Relaxed surfaces of CsSc5Hf2S6Se6 (C2/m)

Miller indices refer to the conventional cell with roughly a = 6.4 Å, b = 11.2 Å, c = 14.8 Å, beta = 98.3°. A slab's termination, or an adsorbate's site, needn't be the most stable one. Unless it was free, the lattice is the bulk crystal's, which may come from another functional.

A (001) slab (2 Cs, 4 Hf, 12 S, 10 Sc and 12 Se atoms), relaxed in r2SCAN+rVV10:
40
Lattice="6.5038 0 0 0.0862 11.2147 0 0 0 31.0911" pbc="T T F"
Cs 4.367 3.708 8.48
Se 5.474 1.799 11.033
Se 2.261 7.415 10.998
Se 5.528 9.322 11.036
Se 2.267 11.185 11.039
Se 2.183 3.71 11.059
Se 5.482 5.588 11.06
Hf 3.299 5.597 12.535
Sc 3.357 9.309 12.542
Hf 0.127 11.14 12.534
Sc 3.278 1.814 12.583
Sc 6.53 3.694 12.601
Sc 0.096 7.462 12.56
S 4.437 0.011 14.032
S 1.033 1.795 14.035
S 4.387 3.669 14.017
S 1.216 5.629 14.033
S 4.331 7.402 14.03
S 1.206 9.282 14.017
Sc 5.449 1.844 15.546
Sc 2.24 7.451 15.546
S 0.007 0.018 17.074
S 3.361 1.892 17.056
S 6.461 3.676 17.06
S 3.274 5.62 17.074
S 0.15 7.5 17.062
S 3.264 9.272 17.058
Sc 1.116 1.873 18.508
Sc 1.123 5.592 18.549
Sc 4.384 7.44 18.531
Sc 4.454 11.208 18.49
Hf 4.353 3.762 18.557
Hf 1.181 9.305 18.557
Se 5.502 9.313 20.031
Se 2.297 11.191 20.032
Se 5.424 1.888 20.058
Se 2.213 3.717 20.052
Se 5.456 5.58 20.055
Se 2.219 7.486 20.093
Cs 0.114 11.194 22.611

A (11-1) slab (2 Cs, 4 Hf, 12 S, 10 Sc and 12 Se atoms), relaxed in r2SCAN+rVV10:
40
Lattice="6.5038 0 0 -2.1538 15.1849 0 0 0 27.6526" pbc="T T F"
Se -0.087 4.363 7.729
Hf 4.367 3.653 8.902
S 2.446 2.184 8.985
Se 3.259 5.703 9.774
S 2.03 14.499 9.907
Sc 1.094 4.095 10.097
Se 4.492 11.797 10.204
Sc 0.07 13.144 10.531
S 5.407 2.767 10.878
Cs 2.293 9.022 10.896
Sc 3.285 1.224 11.218
Se 0.021 6.174 11.509
Sc 3.345 13.493 11.833
S -0.958 15.021 11.765
Sc 4.347 4.784 12.196
S 2.181 3.358 12.417
Se 1.194 12.034 12.542
S 4.367 0.25 13.356
Se 3.27 6.772 13.477
Hf 1.118 5.291 13.687
Hf 0.11 14.063 13.966
Se 4.461 12.583 14.176
S 5.518 3.92 14.297
Se 0.033 7.321 15.111
S 1.2 0.811 15.236
Sc 3.385 14.57 15.457
Sc 4.386 5.862 15.82
S 2.186 4.333 15.888
Se 1.207 13.18 16.144
Sc 0.096 2.946 16.435
S 4.478 1.402 16.774
Cs -1.066 10.333 16.757
Sc 1.158 6.21 17.122
Se 3.24 7.558 17.448
Sc 2.287 0.075 17.556
S 5.701 4.856 17.745
Se 4.472 13.652 17.879
S 0.935 1.986 18.668
Hf 5.518 0.517 18.751
Se 1.315 14.991 19.924

A (13-3) slab (4 Cs, 8 Hf, 24 S, 20 Sc and 24 Se atoms), relaxed in r2SCAN+rVV10 with the first 40 atoms held:
80
Lattice="11.215 0 0 -3.6971 17.0841 0 0 0 25.8191" pbc="T T F"
Se 1.896 14.85 11.032
Se -1.803 14.864 10.99
Se 5.679 14.868 10.997
Hf 0.059 16.7 11.181
Sc 3.799 16.729 11.155
Sc 7.544 16.735 11.164
S 5.601 1.414 11.278
S 1.872 1.452 11.372
S 9.431 1.494 11.414
Sc 0.05 3.307 11.509
Cs 3.809 11.849 11.509
S 1.884 5.119 11.605
S 9.443 5.162 11.647
S 5.714 5.199 11.741
Hf 7.559 6.997 11.837
Sc 0.074 6.963 11.854
Sc 3.819 6.968 11.864
Se -1.795 8.834 12.029
Se 1.939 8.83 12.022
Se 5.722 8.848 11.987
Se 0.096 16.521 13.797
Se 3.83 16.517 13.79
Se 7.528 16.503 13.832
Sc 1.913 1.298 13.955
Sc 5.658 1.304 13.965
Hf 9.389 1.27 13.982
S 0.018 3.067 14.078
S 3.849 3.148 14.214
S 7.505 3.105 14.172
Sc 5.683 4.96 14.31
Cs -1.774 13.502 14.31
S 3.86 6.815 14.447
S 7.516 6.773 14.405
S 0.132 6.853 14.541
Hf 1.976 8.65 14.638
Sc -1.763 8.622 14.664
Sc 5.707 8.616 14.655
Se 0.14 10.501 14.787
Se 3.838 10.487 14.829
Se 7.572 10.483 14.822
Se -0.006 13.698 7.475
Se 3.838 13.61 7.642
Se 7.502 13.419 7.856
Sc 1.906 15.101 8.397
Sc -1.88 15.18 8.376
Hf 5.736 15.097 8.469
S 3.84 3.625 8.581
S 7.381 3.608 8.564
S 7.451 16.915 8.58
S 3.72 17.036 8.597
Cs -1.54 10.627 8.696
S 0.127 17.08 8.659
Sc 5.664 1.759 8.851
S 0.098 3.536 9.005
Se 0.078 7.028 9.043
Sc 9.354 5.146 9.162
Hf 1.971 5.186 9.202
Sc 5.647 5.264 9.208
Se 3.745 7.118 9.172
Se 7.561 7.121 9.193
Se 1.987 1.149 16.647
Se 9.386 1.145 16.626
Sc 0.085 3.002 16.611
Hf 3.762 3.081 16.617
Sc 7.594 3.12 16.657
Se 5.655 1.239 16.776
S 5.635 4.731 16.814
Sc 0.068 6.508 16.969
Cs 3.575 14.724 17.123
S 1.893 4.642 17.238
S -1.685 8.315 17.222
S 1.909 8.271 17.161
S 5.799 8.436 17.239
S 9.567 4.659 17.255
Hf 7.514 10.254 17.35
Sc 0.129 10.25 17.422
Sc 3.915 10.171 17.443
Se 5.748 11.932 17.963
Se -1.803 11.74 18.177
Se 2.041 11.653 18.344

A (110) slab (6 Cs, 12 Hf, 36 S, 30 Sc and 36 Se atoms), relaxed in r2SCAN+rVV10:
120
Lattice="13.0076 0 0 1.0549 14.8261 0 0 0 33.0714" pbc="T T F"
Se 1.146 10.184 8.274
Se 7.641 10.159 8.27
Se 12.922 3.406 9.035
Sc 3.274 11.204 9.026
Sc 9.775 11.217 9.038
S 5.234 12.732 9.029
S 11.715 12.736 9.026
Se 6.444 3.484 9.066
S 2.476 0.936 9.301
S 8.954 0.934 9.322
Cs 7.985 6.869 9.5
Hf 4.39 2.306 9.817
Hf 10.886 2.284 9.842
Sc 6.527 11.07 10.444
Sc 13.057 11.052 10.409
Se 4.386 9.426 10.506
Se 10.865 9.419 10.495
S 2.249 12.495 10.917
S 8.74 12.486 10.925
Sc 4.344 13.95 10.974
Sc 10.842 13.944 10.984
Sc 1.115 2.196 11.112
Sc 7.627 2.199 11.148
S 5.438 0.691 11.255
S 11.931 0.667 11.278
Se 3.28 3.809 11.453
Se 9.775 3.84 11.459
Se 7.622 9.332 12.284
Se 1.12 9.375 12.268
Hf 3.31 10.763 12.523
Hf 9.818 10.761 12.531
S 5.404 12.269 12.605
S 11.892 12.261 12.606
S 2.208 0.597 12.936
S 8.702 0.607 12.947
Se 13.046 3.484 13.239
Sc 4.37 1.977 13.259
Sc 10.879 1.959 13.279
Se 6.549 3.511 13.252
Cs 2.112 6.361 13.732
Cs 8.636 6.34 14.013
Se 4.418 9.102 14.198
Se 10.924 9.105 14.199
Sc 6.567 10.655 14.328
Sc 13.084 10.659 14.317
S 8.708 12.091 14.536
S 2.22 12.089 14.553
S 5.54 0.329 14.9
S 12.045 0.309 14.904
Hf 1.151 1.813 14.95
Hf 7.641 1.831 14.974
Se 3.288 3.324 15.198
Se 9.808 3.305 15.22
Se 1.144 8.896 16.085
Se 7.645 8.926 16.103
Sc 3.316 10.443 16.19
Sc 9.817 10.473 16.183
S 5.581 11.893 16.418
S 12.097 11.893 16.419
Sc 1.152 13.424 16.535
Sc 7.634 13.44 16.536
S 2.15 0.145 16.653
S 8.642 0.144 16.652
Sc 4.415 1.594 16.881
Sc 10.922 1.565 16.889
Se 6.587 3.141 16.986
Se 13.093 3.111 16.968
Se 4.443 8.713 17.873
Se 10.931 8.732 17.852
Hf 6.58 10.224 18.121
Hf 13.098 10.207 18.098
S 2.191 11.708 18.172
S 8.693 11.728 18.167
S 6.566 14.775 18.519
S 13.086 14.773 18.536
Sc 1.164 1.382 18.743
Sc 7.655 1.378 18.754
Se 3.313 2.936 18.874
Se 9.814 2.932 18.872
Cs 12.103 5.697 19.059
Cs 5.619 5.677 19.34
Se 1.182 8.526 19.82
Se 7.693 8.553 19.832
Sc 3.361 10.06 19.812
Sc 9.86 10.078 19.793
S 5.523 11.441 20.136
S 12.036 11.431 20.124
Hf 4.421 1.274 20.549
Hf 10.921 1.276 20.54
S 3.383 14.595 20.466
S 9.902 14.603 20.466
Se 6.611 2.662 20.803
Se 13.117 2.705 20.788
Se 4.451 8.228 21.619
Se 10.964 8.197 21.612
S 2.293 11.347 21.817
S 8.808 11.37 21.793
Sc 13.111 9.838 21.923
Sc 6.616 9.842 21.96
Sc 4.442 12.913 22.097
Sc 10.952 12.919 22.087
S 13.054 14.377 22.146
S 6.537 14.368 22.154
Sc 1.204 0.968 22.628
Se 3.345 2.612 22.566
Se 9.874 2.619 22.577
Sc 7.682 0.985 22.662
Hf 9.852 9.753 23.23
Hf 3.341 9.732 23.254
Cs 12.754 5.168 23.572
S 11.784 11.103 23.75
S 5.255 11.101 23.771
Sc 4.457 0.833 24.046
Sc 10.964 0.821 24.033
Se 1.287 8.553 24.005
Se 7.817 8.631 24.036
S 3.553 14.131 24.042
S 10.079 14.127 24.045
Se 6.585 1.854 24.797
Se 13.098 1.878 24.801

A (101) slab (4 Cs, 8 Hf, 24 S, 20 Sc and 24 Se atoms), relaxed in r2SCAN+rVV10 with the first 40 atoms held:
80
Lattice="11.2898 0 0 0 17.0326 0 0 0 25.8442" pbc="T T F"
Se 5.645 14.726 10.98
Se 1.886 14.78 11.005
Se 9.403 14.78 11.005
Hf 0 16.594 11.169
Sc 3.77 16.63 11.155
Sc 7.52 16.63 11.155
S 5.645 1.372 11.328
S 1.79 1.406 11.357
S 9.499 1.406 11.357
Sc 0 3.256 11.527
Cs 0 11.772 11.527
S 1.79 5.106 11.697
S 5.645 5.141 11.726
S 9.499 5.106 11.697
Sc 3.77 6.915 11.9
Sc 7.52 6.915 11.9
Hf 0 6.951 11.885
Se 1.886 8.765 12.049
Se 9.403 8.765 12.049
Se 5.645 8.819 12.074
Se 0 16.354 13.77
Se 3.759 16.408 13.795
Se 7.531 16.408 13.795
Sc 1.875 1.225 13.945
Sc 9.415 1.225 13.945
Hf 5.645 1.189 13.959
S 0 3 14.118
S 3.854 3.034 14.147
S 7.435 3.034 14.147
Sc 5.645 4.884 14.317
Cs 5.645 13.401 14.317
S 3.854 6.734 14.487
S 7.435 6.734 14.487
S 0 6.769 14.516
Sc 1.875 8.543 14.69
Sc 9.415 8.543 14.69
Hf 5.645 8.579 14.675
Se 3.759 10.393 14.839
Se 7.531 10.393 14.839
Se 0 10.447 14.864
Se 3.787 13.574 7.549
Se 7.502 13.574 7.549
Se 0 13.287 7.915
Sc 1.779 15.01 8.407
Hf 5.645 15.029 8.442
Sc 9.511 15.01 8.407
S 3.912 3.602 8.618
S 7.378 3.602 8.618
S 3.888 16.967 8.584
S 7.402 16.967 8.584
Cs 5.645 10.565 8.746
S 0 16.815 8.661
Sc 5.645 1.716 8.884
S 0 3.527 9.037
Sc 1.89 5.153 9.221
Sc 9.4 5.153 9.221
Se 0 7.057 9.226
Se 3.775 7.072 9.181
Se 7.515 7.072 9.181
Hf 5.645 5.228 9.304
Hf 0 2.912 16.541
Se 5.645 1.083 16.618
Sc 3.755 2.988 16.624
Sc 7.535 2.988 16.624
Se 1.87 1.069 16.664
Se 9.42 1.069 16.664
S 5.645 4.613 16.807
Sc 0 6.424 16.96
Cs 0 14.608 17.099
S 1.733 4.538 17.227
S 9.556 4.538 17.227
S 5.645 8.358 17.183
S 1.757 8.206 17.26
S 9.532 8.206 17.26
Hf 0 10.144 17.402
Sc 3.866 10.163 17.437
Sc 7.424 10.163 17.437
Se 5.645 11.886 17.93
Se 1.858 11.599 18.295
Se 9.432 11.599 18.295

A (100) slab (4 Cs, 8 Hf, 24 S, 20 Sc and 24 Se atoms), relaxed in r2SCAN+rVV10:
80
Lattice="11.2898 0 0 0 14.8636 0 0 0 31.162" pbc="T T F"
Se 3.776 11.107 7.836
Se 7.514 11.107 7.836
Se 0 10.738 8.025
Sc 1.823 12.028 9.221
Sc 9.467 12.028 9.221
Hf 5.645 11.982 9.257
S 0 13.6 10.164
S 3.876 13.707 10.198
S 7.414 13.707 10.198
Cs 0 8.005 10.272
Sc 5.645 0.312 11.16
S 3.921 2.194 11.41
S 7.368 2.194 11.41
Se 5.645 10.727 11.486
Se 1.906 10.752 11.552
Se 9.384 10.752 11.552
S 0 1.96 11.733
Hf 0 12.419 12.296
Sc 3.753 12.415 12.408
Sc 7.536 12.415 12.408
Sc 1.919 3.393 12.482
Sc 9.371 3.393 12.482
Hf 5.645 3.503 12.606
Se 0 5.243 12.983
Se 3.752 5.286 13.021
Se 7.537 5.286 13.021
S 1.81 14.008 13.31
S 5.645 13.979 13.339
S 9.48 14.008 13.31
Sc 0 0.849 13.942
Cs 5.645 8.253 13.866
Se 0 11.215 14.747
S 1.805 2.577 14.806
S 5.645 2.596 14.837
S 9.484 2.577 14.806
Se 3.785 11.217 14.847
Se 7.504 11.217 14.847
Hf 0 4.332 15.481
Sc 3.772 4.322 15.572
Sc 7.518 4.322 15.572
Sc 1.873 12.85 15.59
Sc 9.416 12.85 15.59
Hf 5.645 12.84 15.681
Se 1.86 5.955 16.315
Se 9.43 5.955 16.315
S 0 14.576 16.325
Se 5.645 5.957 16.415
S 3.839 14.595 16.356
S 7.45 14.595 16.356
Sc 5.645 1.459 17.22
Cs 0 8.919 17.296
S 0 3.193 17.823
S 3.835 3.164 17.852
S 7.455 3.164 17.852
Se 1.892 11.886 18.141
Se 9.397 11.886 18.141
Se 5.645 11.929 18.179
Hf 0 13.669 18.556
Sc 3.726 13.779 18.68
Sc 7.564 13.779 18.68
Sc 1.892 4.757 18.754
Sc 9.398 4.757 18.754
Hf 5.645 4.753 18.866
S 5.645 0.348 19.429
Se 3.739 6.42 19.61
Se 7.55 6.42 19.61
Se 0 6.445 19.676
S 1.723 0.114 19.752
S 9.566 0.114 19.752
Sc 0 1.996 20.002
Cs 5.645 9.166 20.89
S 1.769 3.464 20.964
S 9.521 3.464 20.964
S 5.645 3.571 20.998
Sc 3.822 5.144 21.941
Sc 7.468 5.144 21.941
Hf 0 5.19 21.905
Se 5.645 6.434 23.137
Se 1.869 6.065 23.326
Se 9.42 6.065 23.326

A (13-2) slab (4 Cs, 8 Hf, 24 S, 20 Sc and 24 Se atoms), relaxed in r2SCAN+rVV10 with the first 27 atoms held:
80
Lattice="11.215 0 0 1.8854 15.6828 0 0 0 28.554" pbc="T T F"
S 5.601 0.433 12.2
S 1.872 0.453 12.299
S 9.431 0.487 12.348
Sc 11.265 2.254 12.765
S 1.884 4.02 13.183
S 9.443 4.054 13.232
S 5.714 4.075 13.331
Hf 7.559 5.826 13.747
Sc 3.819 5.793 13.768
Sc 11.289 5.789 13.758
Se 5.722 7.62 14.225
Se 1.939 7.596 14.256
Se 9.42 7.599 14.263
Cs 3.809 10.658 14.291
Se 5.679 13.721 14.325
Se 9.412 13.718 14.318
Se 1.896 13.696 14.356
Sc 3.799 15.524 14.813
Sc 7.544 15.528 14.824
Hf 11.274 15.491 14.834
S 7.505 1.58 15.349
S 11.233 1.56 15.25
S 3.849 1.614 15.398
Sc 5.683 3.381 15.816
S 7.516 5.147 16.233
S 3.86 5.181 16.282
S 11.347 5.201 16.381
Se 5.568 12.284 7.415
Se 1.881 11.762 7.895
Se 9.397 11.83 7.862
Sc 7.488 13.298 8.749
Sc 3.682 13.472 8.675
Hf 11.288 13.219 8.864
Cs 4.334 9.438 9.096
S 12.972 15.051 9.24
S 9.306 15.119 9.275
S 5.706 15.214 9.359
Sc 5.673 1.192 9.877
S 3.846 3.067 9.931
S 7.39 3.05 9.908
S 11.312 2.899 10.327
Hf 1.962 4.47 10.824
Sc 9.358 4.46 10.782
Sc 5.655 4.547 10.86
Se 11.306 6.321 10.941
Cs 9.496 9.491 10.946
Se 3.748 6.397 11.09
Se 7.543 6.394 11.118
Se 3.802 12.586 11.174
Se 7.459 12.546 11.286
Se 11.258 12.534 11.317
Sc 1.907 14.422 11.712
Hf 5.619 14.365 11.751
Sc 9.38 14.383 11.76
Sc 5.704 6.905 16.921
Sc 9.461 6.925 16.89
Hf 1.99 6.966 16.888
Se 7.602 8.772 17.31
Se 3.814 8.733 17.363
Se 11.356 8.75 17.358
Se 3.88 14.886 17.42
Se 11.279 14.899 17.409
Se 7.544 14.969 17.581
Sc 11.312 1.035 17.74
Hf 3.76 1.118 17.754
Sc 7.598 1.162 17.801
S 5.636 2.712 18.234
Cs 9.374 11.799 18.334
S 1.9 2.523 18.651
S 9.571 2.535 18.663
Sc 11.287 4.417 18.701
S 1.935 6.061 19.216
S 9.53 6.109 19.294
S 5.809 6.268 19.367
Hf 7.487 8.075 19.781
Sc 11.359 7.932 19.913
Sc 3.922 7.967 19.908
Se 5.752 9.629 20.632
Se 9.417 9.234 20.971
Se 2.025 8.928 21.251
